Relaxed structures: F-43m GaP(110) on I4/mmm Bi2O2Te(101)

5 cells of GaP(110) on 4 of Bi2O2Te(101), with [1-12] along [1-1-1]; the film is strained by +4.3% and −2.8% in the plane and −0.5% along its normal. The learned potential PET-MAD placed the film on the substrate, for up to three pairs of terminations. DFT then relaxed up to 6 Å on each side of the interface, with the rest of the substrate held and the rest of the film rigid, and the same atoms of each slab alone.

The interface (48 Bi, 50 Ga, 48 O, 50 P and 24 Te atoms), relaxed in r2SCAN+rVV10:
220
Lattice="1.9898 6.6526 0 -13.9289 6.6526 0 0 0 56" pbc="T T F"
Bi -0.01 1.499 7.474
Bi -9.959 8.152 7.474
Bi -5.979 8.152 7.474
Bi -1.999 8.152 7.474
O -1.991 2.646 7.731
O -11.94 9.298 7.731
O -7.961 9.298 7.731
O -3.981 9.298 7.731
Te -11.938 5.936 8.405
Te -7.959 5.936 8.405
Te -3.979 5.936 8.405
Te 0.001 5.936 8.405
O -3.98 2.259 9.52
O 0 2.26 9.52
O -9.95 8.912 9.52
O -5.97 8.912 9.52
Bi -5.971 3.418 9.752
Bi -1.991 3.418 9.752
Bi -11.941 10.07 9.752
Bi -7.961 10.07 9.752
Bi -0.001 0.477 11.071
Bi -9.95 7.129 11.071
Bi -5.97 7.129 11.071
Bi -1.99 7.129 11.071
O -1.988 1.7 11.379
O -11.937 8.352 11.379
O -7.958 8.352 11.379
O -3.978 8.352 11.379
Te -7.959 4.761 12.313
Te -3.98 4.761 12.313
Te 0 4.761 12.313
Te -9.949 11.414 12.313
O 0 1.137 13.262
O -9.949 7.79 13.262
O -5.97 7.79 13.262
O -1.99 7.79 13.262
Bi -1.99 2.31 13.63
Bi -11.939 8.963 13.63
Bi -7.959 8.963 13.63
Bi -3.98 8.963 13.63
Bi -9.949 6.022 14.793
Bi -5.97 6.022 14.793
Bi -1.99 6.022 14.793
Bi -11.939 12.675 14.793
O -11.939 7.195 15.161
O -7.959 7.195 15.161
O -3.98 7.195 15.161
O 0 7.195 15.161
Te -3.98 3.571 16.11
Te 0 3.571 16.11
Te -9.949 10.224 16.11
Te -5.97 10.224 16.11
O -9.949 6.6 17.06
O -5.97 6.6 17.06
O -1.99 6.6 17.06
O -11.939 13.252 17.06
Bi -1.99 1.12 17.427
Bi -11.939 7.772 17.427
Bi -7.959 7.772 17.427
Bi -3.98 7.772 17.427
Bi -9.949 4.832 18.591
Bi -5.97 4.832 18.591
Bi -1.99 4.832 18.591
Bi -11.939 11.485 18.591
O -11.939 6.005 18.959
O -7.959 6.005 18.959
O -3.98 6.005 18.959
O 0 6.005 18.959
Te -3.98 2.381 19.908
Te 0 2.381 19.908
Te -9.949 9.033 19.908
Te -5.97 9.033 19.908
O -9.949 5.409 20.857
O -5.97 5.409 20.857
O -1.99 5.409 20.857
O -11.939 12.062 20.857
Bi -11.939 6.582 21.225
Bi -7.959 6.582 21.225
Bi -3.98 6.582 21.225
Bi 0 6.582 21.225
Bi -5.97 3.642 22.389
Bi -1.99 3.642 22.389
Bi -11.939 10.294 22.389
Bi -7.959 10.294 22.389
O -7.959 4.814 22.756
O -3.98 4.814 22.756
O 0 4.814 22.756
O -9.949 11.467 22.756
Te -9.961 7.831 23.704
Te -5.958 7.809 23.695
Te -1.945 7.847 23.725
Te -0.002 1.27 23.754
O -5.97 4.243 24.629
O -1.945 4.169 24.616
O -11.931 10.922 24.591
O -8.01 10.925 24.676
Bi -7.999 5.478 24.921
Bi -3.995 5.379 24.999
Bi -10.066 12.112 24.97
Bi 0.092 5.307 25.066
Bi -1.914 2.406 25.942
Bi -4.005 9.129 26.143
Bi -8.066 9.287 26.259
O -3.939 3.553 26.368
O -5.964 10.261 26.364
O -0.084 3.655 26.677
O -10.017 10.46 26.663
Bi -12.046 9.131 26.955
Te 1.977 6.657 27.516
Te -5.816 6.622 27.645
Te -2.054 6.55 27.59
Te -9.874 6.85 27.673
O -7.922 10.118 28.249
O -6.009 3.183 28.257
Bi -7.876 4.42 28.455
Bi -4.081 4.299 28.566
Bi -9.763 11.42 28.633
Bi -0.274 4.742 29.04
O -11.875 10.005 28.969
O -1.763 3.248 29.616
Ga -11.704 9.457 30.85
P -13.179 7.673 30.91
Ga -1.365 2.042 30.991
P -9.393 9.054 30.991
P -0.767 6.676 31.089
P -4.467 5.296 31.211
P -7.988 3.919 31.252
Ga -2.96 7.018 31.532
Ga -6.641 5.74 31.715
Ga -8.241 10.921 31.692
P -12.15 11.166 32.82
P -1.762 3.306 33.011
Ga -0.41 5.304 33.018
Ga -12.963 6.612 32.965
Ga -3.979 3.934 33.09
P -10.686 6.015 33.113
Ga -9.332 7.992 33.07
P -3.402 8.65 33.113
P -7.077 7.376 33.216
Ga -5.635 9.254 33.17
Ga -11.895 9.972 34.882
Ga -1.469 1.98 34.958
P -8.035 3.98 35.019
P -4.412 5.284 34.985
Ga -6.649 5.928 35.042
P -0.801 6.616 34.967
Ga -3.035 7.255 35.017
P -13.188 7.928 34.954
P -9.652 9.3 35.002
Ga -8.302 11.276 34.999
P -1.85 3.301 36.896
Ga -4.083 3.956 36.896
Ga -0.501 5.286 36.896
P -10.605 5.962 36.896
Ga -12.838 6.617 36.896
P -7.024 7.292 36.896
Ga -9.256 7.947 36.896
P -3.442 8.623 36.896
Ga -5.674 9.278 36.896
P -12.197 11.284 36.896
Ga -1.496 1.96 38.808
P -8.019 3.966 38.808
P -4.437 5.297 38.808
Ga -6.669 5.951 38.808
P -0.855 6.627 38.808
Ga -3.088 7.282 38.808
P -13.192 7.958 38.808
P -9.611 9.288 38.808
Ga -11.843 9.943 38.808
Ga -8.261 11.273 38.808
P -1.85 3.301 40.72
Ga -4.083 3.956 40.72
Ga -0.501 5.286 40.72
P -10.605 5.962 40.72
Ga -12.838 6.617 40.72
P -7.024 7.292 40.72
Ga -9.256 7.947 40.72
P -3.442 8.623 40.72
Ga -5.674 9.278 40.72
P -12.197 11.284 40.72
Ga -1.496 1.96 42.632
P -8.019 3.966 42.632
P -4.437 5.297 42.632
Ga -6.669 5.951 42.632
P -0.855 6.627 42.632
Ga -3.088 7.282 42.632
P -13.192 7.958 42.632
P -9.611 9.288 42.632
Ga -11.843 9.943 42.632
Ga -8.261 11.273 42.632
Ga -4.078 3.945 44.52
Ga -0.496 5.275 44.52
Ga -12.833 6.606 44.52
Ga -9.251 7.936 44.52
Ga -5.67 9.267 44.52
P -1.842 3.283 44.553
P -10.597 5.944 44.553
P -7.016 7.274 44.553
P -3.434 8.605 44.553
P -12.189 11.266 44.553
P -8.012 3.974 46.44
P -4.43 5.305 46.44
P -0.848 6.635 46.44
P -13.185 7.966 46.44
P -9.604 9.296 46.44
Ga -1.483 1.967 46.52
Ga -6.657 5.959 46.52
Ga -3.075 7.29 46.52
Ga -11.83 9.95 46.52
Ga -8.249 11.281 46.52
Ga -3.968 3.592 47.944
Ga -0.386 4.922 47.944
Ga -12.723 6.253 47.944
Ga -9.142 7.583 47.944
Ga -5.56 8.914 47.944
P -1.792 3.174 48.547
P -10.547 5.835 48.547
P -6.966 7.166 48.547
P -3.384 8.496 48.547
P -12.139 11.157 48.547

The strained slab of F-43m GaP(110) alone (50 Ga and 50 P atoms), relaxed in r2SCAN+rVV10:
100
Lattice="1.9898 6.6526 0 -13.9289 6.6526 0 0 0 30.72" pbc="T T F"
P -7.963 3.853 6.572
P -4.381 5.183 6.572
P -0.801 6.514 6.572
P -13.138 7.846 6.574
P -9.555 9.176 6.573
Ga -1.384 1.608 7.184
Ga -6.556 5.599 7.184
Ga -2.975 6.93 7.183
Ga -11.729 9.592 7.184
Ga -8.147 10.922 7.184
Ga -4.087 3.977 8.596
Ga -0.505 5.308 8.596
Ga -12.842 6.638 8.597
Ga -9.259 7.969 8.596
Ga -5.678 9.299 8.596
P -1.852 3.324 8.68
P -10.607 5.985 8.68
P -7.026 7.315 8.679
P -3.444 8.646 8.679
P -12.2 11.307 8.68
Ga -1.504 1.958 10.598
P -8.021 3.954 10.565
P -4.439 5.284 10.565
Ga -6.677 5.95 10.598
P -0.858 6.615 10.565
Ga -3.096 7.28 10.598
P -13.195 7.946 10.565
P -9.613 9.276 10.565
Ga -11.851 9.942 10.598
Ga -8.269 11.272 10.598
P -1.859 3.309 12.493
Ga -4.091 3.963 12.493
Ga -0.51 5.294 12.493
P -10.614 5.97 12.493
Ga -12.847 6.624 12.493
P -7.033 7.3 12.493
Ga -9.265 7.955 12.493
P -3.451 8.631 12.493
Ga -5.683 9.286 12.493
P -12.206 11.292 12.493
Ga -1.505 1.968 14.405
P -8.027 3.974 14.405
P -4.446 5.304 14.405
Ga -6.678 5.959 14.405
P -0.864 6.635 14.405
Ga -3.097 7.29 14.405
P -13.201 7.965 14.405
P -9.619 9.296 14.405
Ga -11.852 9.951 14.405
Ga -8.27 11.281 14.405
P -1.859 3.309 16.317
Ga -4.091 3.963 16.317
Ga -0.51 5.294 16.317
P -10.614 5.97 16.317
Ga -12.847 6.624 16.317
P -7.033 7.3 16.317
Ga -9.265 7.955 16.317
P -3.451 8.631 16.317
Ga -5.683 9.286 16.317
P -12.206 11.292 16.317
Ga -1.505 1.968 18.229
P -8.027 3.974 18.229
P -4.446 5.304 18.229
Ga -6.678 5.959 18.229
P -0.864 6.635 18.229
Ga -3.097 7.29 18.229
P -13.201 7.965 18.229
P -9.619 9.296 18.229
Ga -11.852 9.951 18.229
Ga -8.27 11.281 18.229
Ga -4.087 3.953 20.117
Ga -0.505 5.283 20.117
Ga -12.842 6.614 20.117
Ga -9.26 7.944 20.117
Ga -5.678 9.275 20.117
P -1.851 3.29 20.151
P -10.606 5.951 20.151
P -7.025 7.282 20.151
P -3.443 8.613 20.151
P -12.198 11.273 20.151
P -8.021 3.982 22.037
P -4.439 5.312 22.037
P -0.857 6.643 22.037
P -13.194 7.973 22.037
P -9.613 9.304 22.037
Ga -1.492 1.975 22.117
Ga -6.666 5.967 22.117
Ga -3.084 7.297 22.117
Ga -11.839 9.958 22.117
Ga -8.257 11.289 22.117
Ga -3.977 3.599 23.541
Ga -0.395 4.93 23.541
Ga -12.732 6.261 23.541
Ga -9.151 7.591 23.541
Ga -5.569 8.922 23.541
P -1.801 3.182 24.144
P -10.556 5.843 24.144
P -6.974 7.173 24.144
P -3.393 8.504 24.144
P -12.148 11.165 24.144
